Relaxed structures: F-43m InAs(110) on R-3m Tl2O(0001)

4 cells of InAs(110) on 10 of Tl2O(0001), with [001] along [10-10]; the film is strained by +2.0% and −0.1% in the plane and −0.4% along its normal. The learned potential PET-MAD placed the film on the substrate, for up to three pairs of terminations. DFT then relaxed up to 6 Å on each side of the interface, with the rest of the substrate held and the rest of the film rigid, and the same atoms of each slab alone.

The interface (44 As, 44 In, 40 O and 80 Tl atoms), relaxed in r2SCAN+rVV10:
208
Lattice="0 6.0838 0 -17.5625 0 0 0 0 60.48" pbc="T T F"
Tl -15.807 1.011 6.812
Tl -12.294 1.011 6.812
Tl -8.782 1.011 6.812
Tl -5.269 1.011 6.812
Tl -1.757 1.011 6.812
Tl -14.05 4.053 6.812
Tl -10.538 4.053 6.812
Tl -7.025 4.053 6.812
Tl -3.513 4.053 6.812
Tl 0 4.053 6.812
O -15.812 3.038 8.32
O -12.3 3.038 8.32
O -8.787 3.038 8.32
O -5.275 3.038 8.32
O -1.762 3.038 8.32
O -14.056 6.08 8.32
O -10.543 6.08 8.32
O -7.031 6.08 8.32
O -3.518 6.08 8.32
O -0.006 6.08 8.32
Tl -14.05 2.027 9.835
Tl -10.537 2.027 9.835
Tl -7.025 2.027 9.835
Tl -3.513 2.027 9.835
Tl 0 2.027 9.835
Tl -15.806 5.069 9.835
Tl -12.294 5.069 9.835
Tl -8.781 5.069 9.835
Tl -5.269 5.069 9.835
Tl -1.756 5.069 9.835
Tl -14.05 0 13.176
Tl -10.537 0 13.176
Tl -7.025 0 13.176
Tl -3.513 0 13.176
Tl 0 0 13.176
Tl -15.806 3.042 13.176
Tl -12.294 3.042 13.176
Tl -8.781 3.042 13.176
Tl -5.269 3.042 13.176
Tl -1.756 3.042 13.176
O -14.05 2.028 14.691
O -10.537 2.028 14.691
O -7.025 2.028 14.691
O -3.513 2.028 14.691
O 0 2.028 14.691
O -15.806 5.07 14.691
O -12.294 5.07 14.691
O -8.781 5.07 14.691
O -5.269 5.07 14.691
O -1.756 5.07 14.691
Tl -15.806 1.014 16.201
Tl -12.294 1.014 16.201
Tl -8.781 1.014 16.201
Tl -5.269 1.014 16.201
Tl -1.756 1.014 16.201
Tl -14.05 4.056 16.201
Tl -10.537 4.056 16.201
Tl -7.025 4.056 16.201
Tl -3.513 4.056 16.201
Tl 0 4.056 16.201
Tl -14.05 0 19.549
Tl -10.537 0 19.549
Tl -7.025 0 19.549
Tl -3.513 0 19.549
Tl 0 0 19.549
Tl -15.806 3.042 19.549
Tl -12.294 3.042 19.549
Tl -8.781 3.042 19.549
Tl -5.269 3.042 19.549
Tl -1.756 3.042 19.549
O -14.05 2.028 21.058
O -10.537 2.028 21.058
O -7.025 2.028 21.058
O -3.513 2.028 21.058
O 0 2.028 21.058
O -15.806 5.07 21.058
O -12.294 5.07 21.058
O -8.781 5.07 21.058
O -5.269 5.07 21.058
O -1.756 5.07 21.058
Tl -15.806 1.014 22.573
Tl -12.294 1.014 22.573
Tl -8.781 1.014 22.573
Tl -5.269 1.014 22.573
Tl -1.756 1.014 22.573
Tl -14.05 4.056 22.573
Tl -10.537 4.056 22.573
Tl -7.025 4.056 22.573
Tl -3.513 4.056 22.573
Tl 0 4.056 22.573
Tl -17.557 1.995 25.896
Tl -14.056 1.999 25.924
Tl -10.54 2.003 25.931
Tl -7.036 2 25.91
Tl -3.522 1.996 25.887
Tl -1.761 5.04 25.902
Tl -15.819 5.088 25.901
Tl -12.302 5.13 25.894
Tl -8.776 5.115 25.899
Tl -5.27 5.058 25.902
O -14.074 4.04 27.309
O -10.535 4.065 27.285
O -5.263 1.093 27.433
O -1.762 1.112 27.405
O -3.515 3.885 27.445
O -0.027 3.937 27.404
O -7.006 3.995 27.36
O -15.844 1.063 27.481
O -12.313 1.059 27.525
O -8.754 1.059 27.512
Tl -5.303 3.047 28.912
Tl -1.748 3.028 28.912
Tl -15.78 3.082 28.897
Tl -12.291 3.145 28.864
Tl -8.809 3.123 28.881
Tl -3.498 6.034 28.878
Tl -0.055 6.043 28.909
Tl -6.973 6.067 28.944
Tl -14.093 0.004 28.978
Tl -10.528 0.023 28.995
As -12.496 1.294 31.829
As -8.156 1.265 31.841
As -16.857 1.234 31.868
As -3.743 1.205 31.895
In -5.922 2.574 32.349
In -1.533 2.567 32.283
In -14.702 2.586 32.454
In -10.313 2.591 32.499
As -1.534 4.448 34.137
In -16.933 5.984 34.132
In -12.519 6.015 34.103
In -8.085 6.002 34.112
As -14.71 4.52 34.199
As -10.309 4.542 34.212
As -5.917 4.475 34.161
In -3.714 5.966 34.152
As -16.902 1.421 36.307
As -12.509 1.426 36.301
As -8.118 1.423 36.302
As -3.728 1.42 36.312
In -14.704 2.924 36.327
In -10.313 2.926 36.33
In -5.925 2.922 36.318
In -1.533 2.923 36.313
As -14.704 4.479 38.452
As -10.314 4.479 38.452
As -5.923 4.479 38.452
As -1.533 4.479 38.452
In -16.9 5.977 38.453
In -12.509 5.977 38.453
In -8.118 5.977 38.453
In -3.728 5.977 38.453
As -16.9 1.438 40.595
As -12.509 1.438 40.595
As -8.118 1.438 40.595
As -3.728 1.438 40.595
In -14.704 2.935 40.595
In -10.314 2.935 40.595
In -5.923 2.935 40.595
In -1.532 2.935 40.595
As -14.704 4.479 42.737
As -10.314 4.479 42.737
As -5.923 4.479 42.737
As -1.533 4.479 42.737
In -16.9 5.977 42.738
In -12.509 5.977 42.738
In -8.118 5.977 42.738
In -3.728 5.977 42.738
As -16.9 1.438 44.88
As -12.509 1.438 44.88
As -8.118 1.438 44.88
As -3.728 1.438 44.88
In -14.704 2.935 44.88
In -10.314 2.935 44.88
In -5.923 2.935 44.88
In -1.532 2.935 44.88
As -14.704 4.479 47.023
As -10.314 4.479 47.023
As -5.923 4.479 47.023
As -1.533 4.479 47.023
In -16.9 5.977 47.023
In -12.509 5.977 47.023
In -8.118 5.977 47.023
In -3.728 5.977 47.023
In -14.701 2.916 49.131
In -10.31 2.916 49.131
In -5.92 2.916 49.131
In -1.529 2.916 49.131
As -16.895 1.408 49.186
As -12.505 1.408 49.186
As -8.114 1.408 49.186
As -3.723 1.408 49.186
As -14.695 4.494 51.276
As -10.305 4.494 51.276
As -5.914 4.494 51.276
As -1.523 4.494 51.276
In -16.89 5.986 51.388
In -12.499 5.986 51.388
In -8.108 5.986 51.388
In -3.718 5.986 51.388
In -14.701 2.505 52.962
In -10.31 2.505 52.962
In -5.92 2.505 52.962
In -1.529 2.505 52.962
As -16.894 1.242 53.683
As -12.503 1.242 53.683
As -8.112 1.242 53.683
As -3.722 1.242 53.683

The strained slab of F-43m InAs(110) alone (44 As and 44 In atoms), relaxed in r2SCAN+rVV10:
88
Lattice="0 6.0838 0 -17.5625 0 0 0 0 35.84" pbc="T T F"
As -16.907 1.217 6.976
As -12.516 1.217 6.976
As -8.126 1.217 6.976
As -3.735 1.217 6.976
In -14.712 2.481 7.694
In -10.321 2.481 7.693
In -5.93 2.481 7.694
In -1.54 2.482 7.692
In -16.902 5.965 9.273
In -12.512 5.965 9.273
In -8.121 5.965 9.273
In -3.731 5.965 9.273
As -14.709 4.471 9.378
As -10.318 4.471 9.377
As -5.927 4.472 9.378
As -1.537 4.471 9.377
As -16.904 1.388 11.473
As -12.513 1.388 11.473
As -8.123 1.388 11.473
As -3.732 1.388 11.473
In -14.708 2.897 11.524
In -10.317 2.897 11.524
In -5.927 2.897 11.524
In -1.536 2.897 11.524
As -14.71 4.459 13.634
As -10.319 4.459 13.634
As -5.929 4.459 13.634
As -1.538 4.459 13.634
In -16.905 5.956 13.634
In -12.515 5.956 13.634
In -8.124 5.956 13.634
In -3.733 5.956 13.634
As -16.905 1.417 15.776
As -12.515 1.417 15.776
As -8.124 1.417 15.776
As -3.734 1.417 15.776
In -14.71 2.914 15.777
In -10.319 2.914 15.777
In -5.929 2.914 15.777
In -1.538 2.914 15.777
As -14.71 4.459 17.919
As -10.319 4.459 17.919
As -5.929 4.459 17.919
As -1.538 4.459 17.919
In -16.905 5.956 17.919
In -12.515 5.956 17.919
In -8.124 5.956 17.919
In -3.733 5.956 17.919
As -16.905 1.417 20.061
As -12.515 1.417 20.061
As -8.124 1.417 20.061
As -3.734 1.417 20.061
In -14.71 2.914 20.062
In -10.319 2.914 20.062
In -5.929 2.914 20.062
In -1.538 2.914 20.062
As -14.71 4.459 22.204
As -10.319 4.459 22.204
As -5.929 4.459 22.204
As -1.538 4.459 22.204
In -16.905 5.956 22.204
In -12.515 5.956 22.204
In -8.124 5.956 22.204
In -3.733 5.956 22.204
In -14.707 2.895 24.312
In -10.316 2.895 24.312
In -5.925 2.895 24.312
In -1.535 2.895 24.312
As -16.901 1.388 24.367
As -12.51 1.388 24.367
As -8.12 1.388 24.367
As -3.729 1.388 24.367
As -14.701 4.473 26.457
As -10.31 4.473 26.457
As -5.92 4.473 26.457
As -1.529 4.473 26.457
In -16.895 5.965 26.569
In -12.505 5.965 26.569
In -8.114 5.965 26.569
In -3.724 5.965 26.569
In -14.707 2.484 28.144
In -10.316 2.484 28.144
In -5.925 2.484 28.144
In -1.535 2.484 28.144
As -16.899 1.221 28.864
As -12.509 1.221 28.864
As -8.118 1.221 28.864
As -3.728 1.221 28.864

The interface (44 As, 44 In, 40 O and 80 Tl atoms), relaxed in r2SCAN+rVV10:
208
Lattice="0 6.0838 0 -17.5625 0 0 0 0 60.48" pbc="T T F"
Tl -15.805 1.016 6.725
Tl -12.293 1.016 6.725
Tl -8.78 1.016 6.725
Tl -5.268 1.016 6.725
Tl -1.755 1.016 6.725
Tl -14.049 4.058 6.725
Tl -10.537 4.058 6.725
Tl -7.024 4.058 6.725
Tl -3.511 4.058 6.725
Tl 0.001 4.058 6.725
O -14.055 0.001 8.231
O -10.542 0.001 8.231
O -7.029 0.001 8.231
O -3.517 0.001 8.231
O -0.005 0.001 8.231
O -15.811 3.043 8.231
O -12.298 3.043 8.231
O -8.786 3.043 8.231
O -5.273 3.043 8.231
O -1.761 3.043 8.231
Tl -14.049 2.033 9.749
Tl -10.536 2.033 9.749
Tl -7.024 2.033 9.749
Tl -3.511 2.033 9.749
Tl 0.001 2.033 9.749
Tl -15.805 5.074 9.749
Tl -12.293 5.074 9.749
Tl -8.78 5.074 9.749
Tl -5.268 5.074 9.749
Tl -1.755 5.074 9.749
Tl -15.806 1.014 13.181
Tl -12.294 1.014 13.181
Tl -8.781 1.014 13.181
Tl -5.269 1.014 13.181
Tl -1.756 1.014 13.181
Tl -14.05 4.056 13.181
Tl -10.537 4.056 13.181
Tl -7.025 4.056 13.181
Tl -3.513 4.056 13.181
Tl 0 4.056 13.181
O -14.05 0 14.69
O -10.537 0 14.69
O -7.025 0 14.69
O -3.513 0 14.69
O 0 0 14.69
O -15.806 3.042 14.69
O -12.294 3.042 14.69
O -8.781 3.042 14.69
O -5.269 3.042 14.69
O -1.756 3.042 14.69
Tl -14.05 2.028 16.205
Tl -10.537 2.028 16.205
Tl -7.025 2.028 16.205
Tl -3.513 2.028 16.205
Tl 0 2.028 16.205
Tl -15.806 5.07 16.205
Tl -12.294 5.07 16.205
Tl -8.781 5.07 16.205
Tl -5.269 5.07 16.205
Tl -1.756 5.07 16.205
Tl -14.05 0 19.542
Tl -10.537 0 19.542
Tl -7.025 0 19.542
Tl -3.513 0 19.542
Tl 0 0 19.542
Tl -15.806 3.042 19.542
Tl -12.294 3.042 19.542
Tl -8.781 3.042 19.542
Tl -5.269 3.042 19.542
Tl -1.756 3.042 19.542
O -14.05 2.028 21.057
O -10.537 2.028 21.057
O -7.025 2.028 21.057
O -3.513 2.028 21.057
O 0 2.028 21.057
O -15.806 5.07 21.057
O -12.294 5.07 21.057
O -8.781 5.07 21.057
O -5.269 5.07 21.057
O -1.756 5.07 21.057
Tl -15.806 1.014 22.566
Tl -12.294 1.014 22.566
Tl -8.781 1.014 22.566
Tl -5.269 1.014 22.566
Tl -1.756 1.014 22.566
Tl -14.05 4.056 22.566
Tl -10.537 4.056 22.566
Tl -7.025 4.056 22.566
Tl -3.513 4.056 22.566
Tl 0 4.056 22.566
Tl -15.816 3.001 25.939
Tl -10.554 0.013 25.972
Tl -7.034 0.044 25.968
Tl -3.514 0.012 25.973
Tl -12.288 2.999 25.962
Tl -8.791 2.999 26
Tl -5.277 2.999 25.999
Tl -1.781 2.998 25.962
Tl -14.061 6.04 25.968
Tl -0.009 6.04 25.969
O -12.328 4.963 27.449
O -5.268 5.049 27.364
O -1.744 4.963 27.45
O -8.804 5.05 27.364
O -14.065 2.095 27.452
O -0.006 2.093 27.453
O -15.818 4.873 27.523
O -3.484 2.049 27.568
O -10.588 2.052 27.568
O -7.036 2.054 27.6
Tl -15.815 0.947 28.927
Tl -7.035 4.139 28.942
Tl -12.366 0.965 28.984
Tl -1.703 0.964 28.986
Tl -14.037 4.017 28.978
Tl -0.033 4.017 28.979
Tl -10.524 4.092 28.962
Tl -3.546 4.09 28.961
Tl -8.821 1.006 29.057
Tl -5.249 1.006 29.058
As -11.387 2.183 31.933
As -7.04 2.23 31.912
As -2.693 2.185 31.935
As -15.822 2.14 31.98
In -13.625 3.503 32.402
In -0.456 3.504 32.404
In -9.234 3.518 32.573
In -4.847 3.519 32.575
In -15.82 0.818 34.239
In -11.463 0.844 34.203
In -2.615 0.844 34.203
In -7.039 0.865 34.187
As -13.629 5.395 34.234
As -0.449 5.396 34.235
As -9.239 5.465 34.293
As -4.839 5.466 34.295
As -15.822 2.356 36.399
As -11.433 2.355 36.389
As -7.04 2.361 36.386
As -2.647 2.354 36.389
In -13.625 3.858 36.401
In -9.236 3.859 36.416
In -4.843 3.858 36.416
In -0.456 3.857 36.401
In -15.821 0.827 38.539
In -11.431 0.827 38.539
In -7.04 0.827 38.539
In -2.649 0.827 38.539
As -13.626 5.413 38.538
As -9.235 5.413 38.538
As -4.845 5.413 38.538
As -0.454 5.413 38.538
As -15.821 2.371 40.681
As -11.431 2.371 40.681
As -7.04 2.371 40.681
As -2.649 2.371 40.681
In -13.626 3.868 40.681
In -9.235 3.868 40.681
In -4.845 3.868 40.681
In -0.454 3.868 40.681
In -15.821 0.827 42.824
In -11.431 0.827 42.824
In -7.04 0.827 42.824
In -2.649 0.827 42.824
As -13.626 5.413 42.824
As -9.235 5.413 42.824
As -4.845 5.413 42.824
As -0.454 5.413 42.824
As -15.821 2.371 44.966
As -11.431 2.371 44.966
As -7.04 2.371 44.966
As -2.649 2.371 44.966
In -13.626 3.868 44.966
In -9.235 3.868 44.966
In -4.845 3.868 44.966
In -0.454 3.868 44.966
In -15.821 0.827 47.109
In -11.431 0.827 47.109
In -7.04 0.827 47.109
In -2.649 0.827 47.109
As -13.626 5.413 47.109
As -9.235 5.413 47.109
As -4.845 5.413 47.109
As -0.454 5.413 47.109
In -13.622 3.849 49.217
In -9.232 3.849 49.217
In -4.841 3.849 49.217
In -0.451 3.849 49.217
As -15.817 2.342 49.272
As -11.426 2.342 49.272
As -7.036 2.342 49.272
As -2.645 2.342 49.272
As -13.617 5.428 51.362
As -9.226 5.428 51.362
As -4.836 5.428 51.362
As -0.445 5.428 51.362
In -15.811 0.836 51.474
In -11.421 0.836 51.474
In -7.03 0.836 51.474
In -2.639 0.836 51.474
In -13.622 3.439 53.049
In -9.232 3.439 53.049
In -4.841 3.439 53.049
In -0.451 3.439 53.049
As -15.815 2.176 53.769
As -11.425 2.176 53.769
As -7.034 2.176 53.769
As -2.643 2.176 53.769
